Relaxed structures from a DFT study of SiF2N(CH3)2 adsorbed on Si-terminated PtSi(011) (axes b < a < c)

They can include metastable forms and reference structures, such as a clean host or a free molecule. Learned potentials proposed many of the starting structures, and made any amorphous part.

A slab (C2F2H6NPt48Si49), relaxed in rev-vdW-DF2 with the first 48 atoms held:
108
Lattice="13.2958 0 0 -5.9615 11.8844 0 0 0 25" pbc="T T F"
Si 6.135 1.099 6
Si 12.101 1.52 6
Si 1.321 4.07 6
Si 7.286 4.491 6
Si -3.494 7.041 6
Si 2.472 7.462 6
Si 4.988 10.012 6
Si -2.342 10.433 6
Pt 3.877 0.831 6.859
Pt 8.06 2.352 6.859
Pt -0.938 3.802 6.859
Pt 3.245 5.323 6.859
Pt 7.544 6.773 6.859
Pt -1.569 8.294 6.859
Pt 2.729 9.744 6.859
Pt 6.912 11.265 6.859
Pt 10.164 0.376 7.21
Pt 1.167 1.826 7.21
Pt 5.35 3.347 7.21
Pt 9.648 4.797 7.21
Pt 0.535 6.318 7.21
Pt 4.834 7.768 7.21
Pt -4.279 9.289 7.21
Pt 0.019 10.739 7.21
Si 7.906 0.108 8.069
Si 10.422 2.658 8.069
Si 3.091 3.079 8.069
Si 5.607 5.629 8.069
Si -1.723 6.051 8.069
Si 0.793 8.601 8.069
Si 6.758 9.022 8.069
Si -4.021 11.572 8.069
Si 4.608 0.151 9.099
Si 7.124 2.701 9.099
Si -0.206 3.122 9.099
Si 2.31 5.672 9.099
Si 8.275 6.093 9.099
Si -2.505 8.643 9.099
Si 3.461 9.065 9.099
Si 5.977 11.615 9.099
Pt 0.567 0.984 9.958
Pt 4.866 2.433 9.958
Pt 9.049 3.955 9.958
Pt 0.051 5.405 9.958
Pt 4.234 6.926 9.958
Pt 8.533 8.376 9.958
Pt -0.58 9.897 9.958
Pt 3.719 11.347 9.958
Pt 6.957 0.467 10.26
Pt 11.173 1.965 10.258
Pt 2.124 3.461 10.255
Pt 6.357 4.928 10.29
Pt -2.675 6.418 10.267
Pt 1.546 7.909 10.267
Pt 5.807 9.384 10.262
Pt -3.273 10.87 10.267
Si 2.862 1.303 11.029
Si 8.945 1.638 11.129
Si -1.98 4.271 11.12
Si 4.121 4.627 11.116
Si 6.513 7.241 11.127
Si -0.684 7.578 11.124
Si 1.706 10.209 11.116
Si 7.786 10.547 11.138
Si -0.451 1.231 12.302
Si 5.559 1.626 12.269
Si 8.019 4.194 12.302
Si 0.706 4.639 12.273
Si 3.248 7.182 12.289
Si 9.178 7.588 12.299
Si -1.576 10.101 12.263
Si 4.398 10.576 12.297
Pt 1.541 2.454 12.972
Pt 10.01 5.406 13.039
Pt 5.224 8.403 13.042
Pt 0.4 11.326 13.032
Pt 3.587 0.397 13.094
Pt 10.535 0.99 13.067
Pt 5.684 3.9 13.148
Pt 0.916 6.93 13.053
Pt -3.914 9.873 13.094
Pt 7.837 1.902 13.219
Pt -1.248 3.412 13.201
Pt 3.025 4.905 13.206
Pt 7.217 6.349 13.211
Pt -1.796 7.841 13.205
Pt 2.437 9.342 13.201
Pt 6.713 10.845 13.267
Si 3.722 2.673 14.024
Si 1.362 0.205 14.095
Si 9.77 3.162 14.171
Si -1.002 5.695 14.169
Si 4.948 6.148 14.185
Si 7.48 8.648 14.178
Si 0.153 9.08 14.171
Si 2.665 11.626 14.174
H 4.68 0.511 15.879
N 3.5 2.299 15.9
Si 1.849 1.338 16.051
H 5.59 2.016 16.196
H 2.65 4.219 16.303
C 4.654 1.474 16.405
F 0.837 2.475 16.551
H 4.409 4.082 16.616
C 3.439 3.569 16.698
F 2.156 0.481 17.379
H 4.542 1.31 17.484
H 3.234 3.331 17.752

A slab (C2F2H6NPt48Si49), relaxed in rev-vdW-DF2 with the first 48 atoms held:
108
Lattice="13.2958 0 0 -5.9615 11.8844 0 0 0 25" pbc="T T F"
Si 6.135 1.099 6
Si 12.101 1.52 6
Si 1.321 4.07 6
Si 7.286 4.491 6
Si -3.494 7.041 6
Si 2.472 7.462 6
Si 4.988 10.012 6
Si -2.342 10.433 6
Pt 3.877 0.831 6.859
Pt 8.06 2.352 6.859
Pt -0.938 3.802 6.859
Pt 3.245 5.323 6.859
Pt 7.544 6.773 6.859
Pt -1.569 8.294 6.859
Pt 2.729 9.744 6.859
Pt 6.912 11.265 6.859
Pt 10.164 0.376 7.21
Pt 1.167 1.826 7.21
Pt 5.35 3.347 7.21
Pt 9.648 4.797 7.21
Pt 0.535 6.318 7.21
Pt 4.834 7.768 7.21
Pt -4.279 9.289 7.21
Pt 0.019 10.739 7.21
Si 7.906 0.108 8.069
Si 10.422 2.658 8.069
Si 3.091 3.079 8.069
Si 5.607 5.629 8.069
Si -1.723 6.051 8.069
Si 0.793 8.601 8.069
Si 6.758 9.022 8.069
Si -4.021 11.572 8.069
Si 4.608 0.151 9.099
Si 7.124 2.701 9.099
Si -0.206 3.122 9.099
Si 2.31 5.672 9.099
Si 8.275 6.093 9.099
Si -2.505 8.643 9.099
Si 3.461 9.065 9.099
Si 5.977 11.615 9.099
Pt 0.567 0.984 9.958
Pt 4.866 2.433 9.958
Pt 9.049 3.955 9.958
Pt 0.051 5.405 9.958
Pt 4.234 6.926 9.958
Pt 8.533 8.376 9.958
Pt -0.58 9.897 9.958
Pt 3.719 11.347 9.958
Pt 6.935 0.49 10.252
Pt 11.17 1.96 10.29
Pt 2.138 3.448 10.266
Pt 6.361 4.938 10.266
Pt -2.676 6.415 10.266
Pt 1.542 7.901 10.267
Pt 5.81 9.381 10.258
Pt -3.271 10.876 10.261
Si 1.722 10.219 11.028
Si 2.833 1.302 11.117
Si 8.934 1.651 11.12
Si -1.969 4.272 11.128
Si 4.131 4.604 11.125
Si 6.519 7.239 11.118
Si -0.693 7.572 11.134
Si 7.794 10.552 11.128
Si -0.455 1.219 12.299
Si 5.523 1.657 12.269
Si 8.064 4.202 12.292
Si 0.697 4.613 12.301
Si 3.246 7.117 12.267
Si 9.215 7.599 12.299
Si -1.619 10.145 12.283
Si 4.402 10.541 12.278
Pt 1.532 2.429 13.039
Pt 5.73 3.949 13.044
Pt 10.037 5.427 13.049
Pt 5.223 8.351 13.032
Pt 0.389 11.34 12.971
Pt 10.508 0.935 13.126
Pt 0.902 6.899 13.096
Pt 2.451 9.286 13.08
Pt -3.91 9.896 13.075
Pt 3.567 0.437 13.198
Pt 7.836 1.923 13.211
Pt -1.263 3.375 13.207
Pt 3.019 4.859 13.21
Pt 7.255 6.363 13.198
Pt 6.691 10.813 13.214
Pt -1.758 7.872 13.269
Si 0.233 9.131 14.034
Si 2.595 11.601 14.064
Si 1.287 0.189 14.178
Si 3.815 2.718 14.175
Si 9.764 3.16 14.186
Si -1.007 5.666 14.189
Si 4.97 6.102 14.167
Si 7.473 8.648 14.173
N 0.45 9.538 15.905
H -0.72 11.328 15.867
Si 2.101 10.491 16.041
H -1.637 9.831 16.197
H 1.29 7.614 16.311
C -0.7 10.371 16.402
H -0.466 7.766 16.634
F 3.115 9.368 16.569
C 0.508 8.271 16.709
F 1.797 11.382 17.347
H -0.59 10.544 17.48
H 0.72 8.511 17.761

A slab (C2F2H6NPt48Si49), relaxed in rev-vdW-DF2 with the first 48 atoms held:
108
Lattice="13.2958 0 0 -5.9615 11.8844 0 0 0 25" pbc="T T F"
Si 6.135 1.099 6
Si 12.101 1.52 6
Si 1.321 4.07 6
Si 7.286 4.491 6
Si -3.494 7.041 6
Si 2.472 7.462 6
Si 4.988 10.012 6
Si -2.342 10.433 6
Pt 3.877 0.831 6.859
Pt 8.06 2.352 6.859
Pt -0.938 3.802 6.859
Pt 3.245 5.323 6.859
Pt 7.544 6.773 6.859
Pt -1.569 8.294 6.859
Pt 2.729 9.744 6.859
Pt 6.912 11.265 6.859
Pt 10.164 0.376 7.21
Pt 1.167 1.826 7.21
Pt 5.35 3.347 7.21
Pt 9.648 4.797 7.21
Pt 0.535 6.318 7.21
Pt 4.834 7.768 7.21
Pt -4.279 9.289 7.21
Pt 0.019 10.739 7.21
Si 7.906 0.108 8.069
Si 10.422 2.658 8.069
Si 3.091 3.079 8.069
Si 5.607 5.629 8.069
Si -1.723 6.051 8.069
Si 0.793 8.601 8.069
Si 6.758 9.022 8.069
Si -4.021 11.572 8.069
Si 4.608 0.151 9.099
Si 7.124 2.701 9.099
Si -0.206 3.122 9.099
Si 2.31 5.672 9.099
Si 8.275 6.093 9.099
Si -2.505 8.643 9.099
Si 3.461 9.065 9.099
Si 5.977 11.615 9.099
Pt 0.567 0.984 9.958
Pt 4.866 2.433 9.958
Pt 9.049 3.955 9.958
Pt 0.051 5.405 9.958
Pt 4.234 6.926 9.958
Pt 8.533 8.376 9.958
Pt -0.58 9.897 9.958
Pt 3.719 11.347 9.958
Pt 11.173 1.971 10.248
Pt 6.955 0.472 10.265
Pt 2.137 3.444 10.274
Pt 6.361 4.936 10.253
Pt -2.676 6.422 10.265
Pt 1.546 7.913 10.264
Pt 5.801 9.38 10.258
Pt -3.279 10.885 10.274
Si 2.875 1.298 11.108
Si 8.938 1.646 11.118
Si -1.97 4.275 11.116
Si 4.133 4.612 11.125
Si 6.525 7.237 11.117
Si -0.68 7.579 11.126
Si 1.699 10.214 11.123
Si 7.767 10.56 11.16
Si -0.449 1.222 12.271
Si 5.554 1.664 12.277
Si 8.062 4.196 12.293
Si 0.721 4.614 12.283
Si 3.236 7.16 12.292
Si 9.222 7.593 12.273
Si -1.575 10.14 12.276
Si 4.397 10.538 12.292
Pt 10.527 0.981 12.982
Pt 1.542 2.403 13.042
Pt 5.735 3.969 13.039
Pt 10.044 5.404 13.042
Pt 0.911 6.92 13.045
Pt 5.234 8.364 13.015
Pt 0.397 11.35 13.045
Pt -3.89 9.904 13.059
Pt 3.634 0.452 13.219
Pt 7.842 1.907 13.211
Pt -1.233 3.398 13.198
Pt 3.018 4.858 13.207
Pt 7.268 6.365 13.196
Pt -1.781 7.854 13.21
Pt 2.431 9.327 13.196
Pt 6.705 10.834 13.429
Si 1.394 0.199 14.073
Si 2.66 11.622 14.146
Si 3.858 2.735 14.18
Si 9.785 3.15 14.166
Si -0.99 5.693 14.173
Si 4.971 6.117 14.155
Si 7.564 8.594 14.195
Si 0.159 9.094 14.174
Si 6.539 11.369 15.7
N 0.949 0.23 15.947
H 0.309 2.266 16.01
F 11.582 0.678 16.263
H -4.094 10.206 16.258
H 1.996 1.983 16.534
C 0.969 1.589 16.566
C -4.089 11.21 16.704
H -3.068 11.617 16.652
F 6.473 10.278 16.881
H 0.631 1.515 17.609
H -4.423 11.147 17.749

A slab (C2F2H6NPt48Si49), relaxed in rev-vdW-DF2 with the first 48 atoms held:
108
Lattice="13.2958 0 0 -5.9615 11.8844 0 0 0 25" pbc="T T F"
Si 6.135 1.099 6
Si 12.101 1.52 6
Si 1.321 4.07 6
Si 7.286 4.491 6
Si -3.494 7.041 6
Si 2.472 7.462 6
Si 4.988 10.012 6
Si -2.342 10.433 6
Pt 3.877 0.831 6.859
Pt 8.06 2.352 6.859
Pt -0.938 3.802 6.859
Pt 3.245 5.323 6.859
Pt 7.544 6.773 6.859
Pt -1.569 8.294 6.859
Pt 2.729 9.744 6.859
Pt 6.912 11.265 6.859
Pt 10.164 0.376 7.21
Pt 1.167 1.826 7.21
Pt 5.35 3.347 7.21
Pt 9.648 4.797 7.21
Pt 0.535 6.318 7.21
Pt 4.834 7.768 7.21
Pt -4.279 9.289 7.21
Pt 0.019 10.739 7.21
Si 7.906 0.108 8.069
Si 10.422 2.658 8.069
Si 3.091 3.079 8.069
Si 5.607 5.629 8.069
Si -1.723 6.051 8.069
Si 0.793 8.601 8.069
Si 6.758 9.022 8.069
Si -4.021 11.572 8.069
Si 4.608 0.151 9.099
Si 7.124 2.701 9.099
Si -0.206 3.122 9.099
Si 2.31 5.672 9.099
Si 8.275 6.093 9.099
Si -2.505 8.643 9.099
Si 3.461 9.065 9.099
Si 5.977 11.615 9.099
Pt 0.567 0.984 9.958
Pt 4.866 2.433 9.958
Pt 9.049 3.955 9.958
Pt 0.051 5.405 9.958
Pt 4.234 6.926 9.958
Pt 8.533 8.376 9.958
Pt -0.58 9.897 9.958
Pt 3.719 11.347 9.958
Pt 6.362 4.941 10.245
Pt 6.966 0.468 10.279
Pt 11.165 1.973 10.262
Pt 2.133 3.455 10.29
Pt -2.67 6.412 10.276
Pt 1.549 7.905 10.253
Pt 5.808 9.391 10.263
Pt -3.266 10.878 10.258
Si 2.825 1.302 11.085
Si -1.953 4.264 11.121
Si 4.116 4.646 11.111
Si 6.522 7.244 11.109
Si -0.669 7.564 11.133
Si 1.722 10.2 11.122
Si 7.802 10.552 11.12
Si 8.931 1.651 11.214
Si 5.599 1.589 12.223
Si -0.39 1.221 12.303
Si 8.094 4.168 12.282
Si 0.777 4.597 12.299
Si 3.26 7.163 12.299
Si 9.232 7.564 12.293
Si -1.554 10.093 12.277
Si 4.404 10.567 12.279
Pt 5.755 3.937 12.945
Pt 10.542 0.999 13.046
Pt 0.948 6.91 13.043
Pt 5.244 8.379 13.032
Pt -3.881 9.878 13.021
Pt 0.418 11.309 13.023
Pt 3.594 0.396 13.13
Pt 10.065 5.37 13.054
Pt 1.594 2.403 13.157
Pt -1.164 3.392 13.195
Pt 7.27 6.354 13.173
Pt -1.766 7.813 13.216
Pt 2.464 9.339 13.209
Pt 6.704 10.812 13.199
Pt 3.075 4.875 13.255
Pt 7.802 1.914 13.521
Si 3.929 2.675 14.005
Si 5.002 6.15 14.142
Si 1.312 0.132 14.164
Si 9.876 3.167 14.18
Si -0.941 5.684 14.212
Si 7.511 8.653 14.169
Si 0.177 9.066 14.167
Si 2.757 11.591 14.23
Si 6.677 2.448 15.521
H 4.728 0.222 15.718
N 4.738 2.366 15.733
F 6.955 3.911 16.139
C 4.337 1.047 16.329
H 4.514 4.43 16.287
H 3.24 0.983 16.361
C 4.283 3.436 16.687
F 7.041 1.495 16.778
H 3.196 3.343 16.826
H 4.746 0.974 17.345
H 4.794 3.304 17.651

A slab (C2F2H6NPt48Si49), relaxed in rev-vdW-DF2 with the first 48 atoms held:
108
Lattice="13.2958 0 0 -5.9615 11.8844 0 0 0 25" pbc="T T F"
Si 6.135 1.099 6
Si 12.101 1.52 6
Si 1.321 4.07 6
Si 7.286 4.491 6
Si -3.494 7.041 6
Si 2.472 7.462 6
Si 4.988 10.012 6
Si -2.342 10.433 6
Pt 3.877 0.831 6.859
Pt 8.06 2.352 6.859
Pt -0.938 3.802 6.859
Pt 3.245 5.323 6.859
Pt 7.544 6.773 6.859
Pt -1.569 8.294 6.859
Pt 2.729 9.744 6.859
Pt 6.912 11.265 6.859
Pt 10.164 0.376 7.21
Pt 1.167 1.826 7.21
Pt 5.35 3.347 7.21
Pt 9.648 4.797 7.21
Pt 0.535 6.318 7.21
Pt 4.834 7.768 7.21
Pt -4.279 9.289 7.21
Pt 0.019 10.739 7.21
Si 7.906 0.108 8.069
Si 10.422 2.658 8.069
Si 3.091 3.079 8.069
Si 5.607 5.629 8.069
Si -1.723 6.051 8.069
Si 0.793 8.601 8.069
Si 6.758 9.022 8.069
Si -4.021 11.572 8.069
Si 4.608 0.151 9.099
Si 7.124 2.701 9.099
Si -0.206 3.122 9.099
Si 2.31 5.672 9.099
Si 8.275 6.093 9.099
Si -2.505 8.643 9.099
Si 3.461 9.065 9.099
Si 5.977 11.615 9.099
Pt 0.567 0.984 9.958
Pt 4.866 2.433 9.958
Pt 9.049 3.955 9.958
Pt 0.051 5.405 9.958
Pt 4.234 6.926 9.958
Pt 8.533 8.376 9.958
Pt -0.58 9.897 9.958
Pt 3.719 11.347 9.958
Pt 6.958 0.465 10.263
Pt 11.179 1.969 10.264
Pt 2.135 3.445 10.277
Pt 6.346 4.942 10.27
Pt -2.668 6.417 10.269
Pt 1.552 7.907 10.261
Pt 5.804 9.385 10.261
Pt -3.266 10.877 10.252
Si 2.863 1.287 11.091
Si 8.953 1.633 11.128
Si -1.968 4.268 11.123
Si 6.519 7.244 11.106
Si -0.674 7.58 11.123
Si 1.703 10.207 11.124
Si 7.799 10.548 11.12
Si 4.089 4.659 11.168
Si -0.428 1.202 12.293
Si 5.59 1.608 12.253
Si 8.065 4.181 12.279
Si 0.738 4.598 12.269
Si 3.245 7.167 12.293
Si 9.223 7.588 12.284
Si -1.548 10.123 12.287
Si 4.392 10.56 12.294
Pt 10.547 0.983 13.049
Pt 1.57 2.409 13.033
Pt 5.71 3.93 13.019
Pt 10.046 5.396 13.04
Pt 0.924 6.904 13.031
Pt 5.236 8.369 13.031
Pt -3.871 9.892 13.021
Pt 0.415 11.333 13.072
Pt 3.602 0.421 13.207
Pt 7.857 1.9 13.22
Pt -1.21 3.383 13.193
Pt 7.282 6.353 13.169
Pt -1.768 7.834 13.207
Pt 2.441 9.338 13.204
Pt 6.698 10.793 13.201
Pt 3.006 4.915 13.453
Si 3.869 2.68 14.03
Si 1.298 0.137 14.137
Si 5.05 6.179 14.142
Si 9.805 3.149 14.172
Si -0.994 5.671 14.158
Si 7.524 8.663 14.197
Si 0.167 9.073 14.179
Si 2.696 11.625 14.189
Si 2.658 4.498 15.727
N 3.748 2.948 15.949
H 5.58 4.053 16.039
H 2.096 1.645 16.308
F 1.249 4.003 16.316
H 5.715 2.324 16.465
H 3.71 0.926 16.602
C 5.087 3.222 16.559
C 3.1 1.836 16.703
F 3.214 5.464 16.888
H 4.953 3.48 17.618
H 3.022 2.119 17.763
